Relaxed structures: W(110) on BeAl2O4(100) (olivine structure)

The metal film is strained to fit the substrate, and the learned potential PET-MAD placed it. DFT then relaxed the substrate's upper half and the film's two nearest planes, with the rest of the film rigid.

The substrate's slab alone (24 Al, 12 Be and 48 O atoms), relaxed in r2SCAN+rVV10:
84
Lattice="0 4.4155 0 -16.3919 0 0 0 0 27.9471" pbc="T T F"
O -13.579 3.331 5.5
O -11.011 3.33 5.5
O -8.115 3.331 5.5
O -5.548 3.33 5.5
O -2.651 3.331 5.5
O -0.084 3.33 5.5
Al -15.027 4.145 5.519
Al -9.563 4.145 5.519
Al -4.099 4.145 5.519
Be -12.295 4.084 6.069
Be -6.831 4.084 6.069
Be -1.367 4.084 6.069
O -12.295 1.17 6.333
O -6.831 1.17 6.333
O -1.367 1.17 6.333
O -15.027 1.15 6.449
O -9.563 1.15 6.449
O -4.099 1.15 6.449
Al -13.592 2.179 7.04
Al -10.998 2.179 7.04
Al -8.128 2.179 7.04
Al -5.534 2.179 7.04
Al -2.664 2.179 7.04
Al -0.07 2.179 7.04
O -12.295 3.322 7.7
O -6.831 3.322 7.7
O -1.367 3.322 7.7
O -15.027 3.178 7.851
O -9.563 3.178 7.851
O -4.099 3.178 7.851
Be -15.027 0.302 8.078
Be -9.563 0.302 8.078
Be -4.099 0.302 8.078
O -16.296 1.089 8.639
O -13.757 1.089 8.639
O -10.833 1.089 8.639
O -8.293 1.089 8.639
O -5.369 1.089 8.639
O -2.829 1.089 8.639
Al -12.294 0.024 9.202
Al -6.83 0.024 9.202
Al -1.366 0.024 9.202
Al -15.026 2.226 9.655
Al -9.563 2.226 9.655
Al -4.099 2.226 9.655
O -13.565 3.295 10.2
O -11.025 3.295 10.2
O -8.101 3.295 10.2
O -5.561 3.295 10.2
O -2.637 3.295 10.2
O -0.097 3.295 10.2
Be -12.295 2.507 10.757
Be -6.831 2.507 10.757
Be -1.367 2.507 10.757
O -12.295 0.968 10.988
O -6.831 0.968 10.988
O -1.367 0.968 10.988
O -15.027 1.109 11.143
O -9.563 1.109 11.143
O -4.099 1.109 11.143
Al -16.325 4.383 11.8
Al -13.729 4.383 11.8
Al -10.861 4.383 11.8
Al -8.265 4.383 11.8
Al -5.397 4.383 11.8
Al -2.801 4.383 11.8
O -12.295 3.355 12.392
O -6.831 3.355 12.392
O -1.367 3.355 12.392
O -15.027 3.373 12.506
O -9.563 3.373 12.506
O -4.099 3.373 12.506
Be -15.027 1.873 12.776
Be -9.563 1.873 12.776
Be -4.099 1.873 12.776
O -16.311 1.119 13.341
O -13.743 1.119 13.341
O -10.847 1.119 13.341
O -8.279 1.119 13.341
O -5.383 1.119 13.341
O -2.815 1.119 13.341
Al -12.295 1.933 13.319
Al -6.831 1.933 13.319
Al -1.367 1.933 13.319

The strained film alone (40 W atoms), relaxed in r2SCAN+rVV10:
40
Lattice="0 4.4155 0 -16.3919 0 0 0 0 27.9471" pbc="T T F"
W -15.419 1.599 15.696
W -12.14 1.599 15.696
W -8.862 1.599 15.696
W -5.584 1.599 15.696
W -2.305 1.599 15.696
W -13.78 3.807 15.696
W -10.501 3.807 15.696
W -7.223 3.807 15.696
W -3.944 3.807 15.696
W -0.666 3.807 15.696
W -13.792 1.601 17.835
W -10.514 1.601 17.835
W -7.235 1.601 17.835
W -3.957 1.601 17.835
W -0.678 1.601 17.835
W -15.431 3.809 17.835
W -12.153 3.809 17.835
W -8.874 3.809 17.835
W -5.596 3.809 17.835
W -2.318 3.809 17.835
W -15.432 1.604 20.05
W -12.154 1.604 20.05
W -8.876 1.604 20.05
W -5.597 1.604 20.05
W -2.319 1.604 20.05
W -13.793 3.811 20.05
W -10.515 3.811 20.05
W -7.236 3.811 20.05
W -3.958 3.811 20.05
W -0.68 3.811 20.05
W -13.793 1.604 22.286
W -10.515 1.604 22.286
W -7.236 1.604 22.286
W -3.958 1.604 22.286
W -0.68 1.604 22.286
W -15.432 3.811 22.286
W -12.154 3.811 22.286
W -8.876 3.811 22.286
W -5.597 3.811 22.286
W -2.319 3.811 22.286
